Relaxed structures: Cc Cu2SiS3(010) on F-43m InSb(110)

3 cells of Cu2SiS3(010) on 4 of InSb(110), with [001] along [001]; the film is strained by +4.8% and +2.6% in the plane and −2.9% along its normal. The learned potential PET-MAD placed the film on the substrate, for up to three pairs of terminations. DFT then relaxed up to 6 Å on each side of the interface, with the rest of the substrate held and the rest of the film rigid, and the same atoms of each slab alone.

The interface (48 Cu, 40 In, 72 S, 40 Sb and 24 Si atoms), relaxed in r2SCAN+rVV10:
224
Lattice="0 6.5275 0 -18.4626 0 0 0 0 57.6" pbc="T T F"
Sb -13.847 5.098 7.257
Sb -9.231 5.098 7.257
Sb -4.616 5.098 7.257
Sb 0 5.098 7.257
In -16.158 3.734 8.074
In -11.542 3.734 8.074
In -6.927 3.734 8.074
In -2.311 3.734 8.074
In -18.456 6.472 9.758
In -13.841 6.472 9.758
In -9.225 6.472 9.758
In -4.609 6.472 9.758
Sb -16.149 1.583 9.852
Sb -11.533 1.583 9.852
Sb -6.917 1.583 9.852
Sb -2.302 1.583 9.852
In -16.155 3.264 12.126
In -11.539 3.264 12.126
In -6.923 3.264 12.126
In -2.308 3.264 12.126
Sb -13.847 4.896 12.126
Sb -9.231 4.896 12.126
Sb -4.616 4.896 12.126
Sb 0 4.896 12.126
In -13.847 0 14.434
In -9.231 0 14.434
In -4.616 0 14.434
In 0 0 14.434
Sb -16.155 1.632 14.434
Sb -11.539 1.632 14.434
Sb -6.923 1.632 14.434
Sb -2.308 1.632 14.434
In -16.155 3.264 16.742
In -11.539 3.264 16.742
In -6.923 3.264 16.742
In -2.308 3.264 16.742
Sb -13.847 4.896 16.742
Sb -9.231 4.896 16.742
Sb -4.616 4.896 16.742
Sb 0 4.896 16.742
In -13.847 0 19.05
In -9.231 0 19.05
In -4.616 0 19.05
In 0 0 19.05
Sb -16.155 1.632 19.05
Sb -11.539 1.632 19.05
Sb -6.923 1.632 19.05
Sb -2.308 1.632 19.05
In -16.155 3.264 21.357
In -11.539 3.264 21.357
In -6.923 3.264 21.357
In -2.308 3.264 21.357
Sb -13.847 4.896 21.357
Sb -9.231 4.896 21.357
Sb -4.616 4.896 21.357
Sb 0 4.896 21.357
In -13.847 0 23.665
In -9.231 0 23.665
In -4.616 0 23.665
In 0 0 23.665
Sb -16.155 1.632 23.665
Sb -11.539 1.632 23.665
Sb -6.923 1.632 23.665
Sb -2.308 1.632 23.665
In -2.249 3.608 25.693
In -11.358 3.348 25.893
Sb -13.804 4.736 25.86
Sb -4.762 4.799 25.884
Sb -9.079 4.901 25.928
In -16.221 3.31 25.979
In -6.971 2.993 26.133
Sb -18.416 5.104 26.148
In -13.854 0.181 27.787
Sb -2.756 1.906 27.825
In -4.941 0.135 27.942
Sb -11.467 1.598 28.055
In -0.219 0.717 28.178
In -9.276 6.338 28.334
Sb -16.079 1.74 28.478
Sb -7.164 1.685 28.633
S -16.063 4.824 30.258
Si -2.828 2.085 30.439
S -3.646 0.077 30.505
S -13.27 0.176 30.532
S -9.824 2.773 30.455
S -6.966 4.63 30.488
Si -9.111 4.84 30.457
Cu -5.955 0.153 30.576
Cu -12.015 2.173 30.562
S -0.662 2.181 30.595
Si -15.419 0.292 30.671
Cu -18.099 4.175 30.937
S -3.745 3.317 31.945
Cu -15.449 3.576 32.095
Cu -9.205 1.432 32.19
Cu -6.056 3.448 32.19
Cu -12.223 5.573 32.249
S -9.943 5.802 32.196
S -16.087 1.379 32.331
S -13.03 3.407 32.292
S -6.869 1.305 32.351
Cu -3.012 5.432 32.352
S -0.711 5.547 32.391
Cu -18.36 1.169 32.452
Si -6.031 0.309 34.032
Cu -3.179 2.386 33.959
Si -12.173 2.516 34.027
Cu -9.219 4.617 33.994
Cu -15.319 0.171 34.091
S -3.915 0.194 34.05
S -12.98 0.347 34.105
S -10.062 2.462 34.082
Si -18.307 4.644 34.086
S -16.192 4.573 34.063
S -6.833 4.685 34.088
S -0.718 2.527 34.16
S -6.856 1.446 35.787
S -13.011 3.622 35.787
S -0.702 5.798 35.787
S -16.217 1.306 35.858
Cu -9.228 1.284 35.88
Si -18.33 1.405 35.86
Cu -15.382 3.46 35.88
S -3.909 3.481 35.858
Si -6.021 3.581 35.86
Cu -3.073 5.635 35.88
S -10.063 5.657 35.858
Si -12.175 5.757 35.86
S -13.041 0.183 37.532
S -0.733 2.359 37.532
S -6.887 4.535 37.532
Cu -6.139 0.186 37.606
Cu -12.294 2.361 37.606
Cu -18.448 4.537 37.606
Cu -15.373 0.187 37.68
Cu -3.065 2.363 37.68
Cu -9.219 4.539 37.68
S -3.808 0.185 37.756
S -9.963 2.36 37.756
S -16.117 4.536 37.756
Cu -18.461 1.283 39.406
S -6.984 1.303 39.431
Si -9.096 1.405 39.428
S -13.138 3.478 39.431
Cu -6.152 3.458 39.406
Si -15.251 3.581 39.428
Cu -12.306 5.634 39.406
S -0.83 5.654 39.431
Si -2.942 5.757 39.428
S -16.09 1.447 39.502
S -3.781 3.623 39.502
S -9.935 5.799 39.502
S -13.14 0.217 41.233
Si -15.253 0.317 41.235
S -3.779 0.358 41.163
S -0.832 2.393 41.233
S -9.933 2.534 41.163
Si -2.944 2.493 41.235
S -6.986 4.569 41.233
S -16.088 4.71 41.163
Si -9.098 4.669 41.235
Cu -6.151 0.196 41.256
Cu -12.305 2.372 41.256
Cu -18.459 4.547 41.256
S -16.119 1.271 42.908
S -3.81 3.447 42.908
S -9.964 5.623 42.908
Cu -9.216 1.274 42.981
Cu -15.371 3.449 42.981
Cu -3.062 5.625 42.981
Cu -18.45 1.275 43.055
S -6.885 1.272 43.132
S -13.04 3.448 43.132
Cu -6.142 3.451 43.055
Cu -12.296 5.627 43.055
S -0.731 5.624 43.132
Cu -15.384 0.195 44.781
S -3.907 0.215 44.807
Si -6.019 0.317 44.803
S -10.061 2.391 44.807
Cu -3.075 2.371 44.781
Si -12.174 2.493 44.803
Cu -9.229 4.546 44.781
S -16.215 4.566 44.807
Si -18.328 4.669 44.803
S -13.013 0.359 44.877
S -0.704 2.535 44.877
S -6.858 4.711 44.877
S -6.84 1.455 46.545
S -12.995 3.631 46.545
S -0.686 5.807 46.545
S -16.221 1.327 46.578
Si -18.337 1.427 46.63
S -3.912 3.503 46.578
Si -6.029 3.603 46.63
S -10.066 5.679 46.578
Si -12.183 5.779 46.63
Cu -9.218 1.302 46.72
Cu -15.373 3.478 46.72
Cu -3.064 5.654 46.72
S -13.038 0.208 48.293
S -0.73 2.384 48.293
S -6.884 4.56 48.293
Cu -6.123 0.225 48.411
Cu -12.278 2.4 48.411
Cu -18.432 4.576 48.411
Cu -15.374 0.306 48.478
Cu -3.066 2.482 48.478
Cu -9.22 4.658 48.478
S -3.801 0.278 48.558
S -9.955 2.453 48.558
S -16.109 4.629 48.558
Cu -18.108 0.933 49.638
Si -8.937 0.987 49.644
Cu -5.8 3.109 49.638
Si -15.092 3.163 49.644
Cu -11.954 5.285 49.638
Si -2.783 5.339 49.644
S -6.985 1.273 50.283
S -13.14 3.449 50.283
S -0.831 5.625 50.283
S -16.03 1.463 50.366
S -3.722 3.639 50.366
S -9.876 5.815 50.366

The strained slab of Cc Cu2SiS3(010) alone (48 Cu, 72 S and 24 Si atoms), relaxed in r2SCAN+rVV10:
144
Lattice="0 6.5275 0 -18.4626 0 0 0 0 33.6" pbc="T T F"
S -3.733 0.345 6.762
S -9.887 2.521 6.762
S -16.041 4.697 6.761
S -13.146 0.162 6.855
S -0.837 2.337 6.856
S -6.991 4.513 6.856
Cu -11.978 2.012 7.464
Si -2.79 2.039 7.522
Cu -18.132 4.187 7.464
Si -8.944 4.215 7.522
Si -15.099 6.39 7.522
Cu -5.824 6.364 7.464
S -16.125 1.368 8.559
Cu -9.199 1.387 8.638
S -3.816 3.544 8.559
Cu -15.354 3.563 8.638
S -9.971 5.72 8.559
Cu -3.045 5.739 8.638
Cu -18.437 1.271 8.701
Cu -6.129 3.446 8.701
Cu -12.283 5.622 8.701
S -6.886 1.272 8.845
S -13.04 3.447 8.845
S -0.731 5.623 8.845
Cu -15.44 0.214 10.398
Cu -3.132 2.39 10.398
Cu -9.286 4.566 10.398
S -3.919 0.222 10.549
Si -6.034 0.324 10.522
S -10.073 2.398 10.549
Si -12.188 2.5 10.522
S -16.227 4.574 10.549
Si -18.342 4.675 10.522
S -13.003 0.355 10.592
S -0.695 2.53 10.592
S -6.849 4.706 10.592
S -16.229 1.293 12.328
Si -18.341 1.393 12.331
S -6.868 1.434 12.258
S -3.92 3.469 12.328
S -13.022 3.61 12.258
Si -6.033 3.569 12.331
S -10.075 5.645 12.328
Si -12.187 5.745 12.331
S -0.714 5.786 12.258
Cu -9.239 1.272 12.351
Cu -15.393 3.447 12.351
Cu -3.085 5.623 12.351
S -13.053 0.171 14.003
S -0.744 2.347 14.003
S -6.899 4.523 14.003
Cu -6.151 0.173 14.077
Cu -12.305 2.349 14.077
Cu -18.459 4.525 14.077
Cu -15.385 0.175 14.15
S -3.82 0.172 14.227
S -9.974 2.348 14.227
Cu -3.076 2.351 14.15
S -16.128 4.524 14.227
Cu -9.231 4.527 14.15
S -6.995 1.29 15.902
Cu -0.009 1.27 15.877
Si -9.108 1.393 15.899
Cu -6.164 3.446 15.877
S -13.15 3.466 15.902
Si -15.262 3.568 15.899
Cu -12.318 5.622 15.877
S -0.841 5.642 15.902
Si -2.954 5.744 15.899
S -16.101 1.435 15.972
S -3.793 3.611 15.972
S -9.947 5.787 15.972
S -3.791 0.346 17.634
S -9.945 2.522 17.634
S -16.099 4.698 17.634
S -13.152 0.205 17.704
Cu -6.162 0.184 17.727
Si -15.264 0.305 17.706
Cu -12.316 2.359 17.727
S -0.843 2.381 17.704
Si -2.956 2.481 17.706
Cu -0.008 4.535 17.727
S -6.997 4.557 17.704
Si -9.11 4.657 17.706
S -16.13 1.259 19.378
S -3.821 3.435 19.378
S -9.976 5.611 19.378
Cu -9.228 1.261 19.452
Cu 0.001 1.263 19.526
Cu -15.382 3.437 19.452
Cu -6.153 3.439 19.526
Cu -12.308 5.615 19.526
Cu -3.074 5.613 19.452
S -6.897 1.26 19.603
S -13.051 3.436 19.603
S -0.743 5.612 19.603
Cu -15.395 0.182 21.252
S -3.918 0.203 21.277
S -13.024 0.347 21.348
Si -6.031 0.305 21.274
S -10.073 2.378 21.277
Cu -3.087 2.358 21.252
Si -12.185 2.481 21.274
S -0.716 2.523 21.348
Cu -9.241 4.534 21.252
S -16.227 4.554 21.277
Si -18.339 4.656 21.274
S -6.87 4.699 21.348
S -16.232 1.315 23.049
S -6.852 1.443 23.015
S -3.924 3.491 23.049
S -13.006 3.619 23.015
S -10.078 5.667 23.049
S -0.698 5.795 23.015
Si -18.349 1.415 23.101
Si -6.04 3.591 23.101
Si -12.194 5.767 23.101
Cu -9.23 1.29 23.191
Cu -15.384 3.466 23.191
Cu -3.076 5.641 23.191
S -13.05 0.196 24.764
S -0.741 2.372 24.764
S -6.895 4.548 24.764
Cu -6.135 0.212 24.881
Cu -15.386 0.294 24.949
Cu -12.289 2.388 24.881
Cu -3.077 2.47 24.949
Cu -18.443 4.564 24.881
Cu -9.231 4.646 24.949
S -3.812 0.266 25.029
S -9.966 2.441 25.029
S -16.12 4.617 25.029
Cu -18.12 0.921 26.108
Si -8.949 0.975 26.115
Cu -5.811 3.097 26.108
Si -15.103 3.151 26.115
Cu -11.966 5.273 26.108
Si -2.795 5.327 26.115
S -6.997 1.261 26.754
S -16.041 1.451 26.837
S -13.151 3.437 26.754
S -3.733 3.627 26.837
S -0.843 5.613 26.754
S -9.887 5.803 26.837
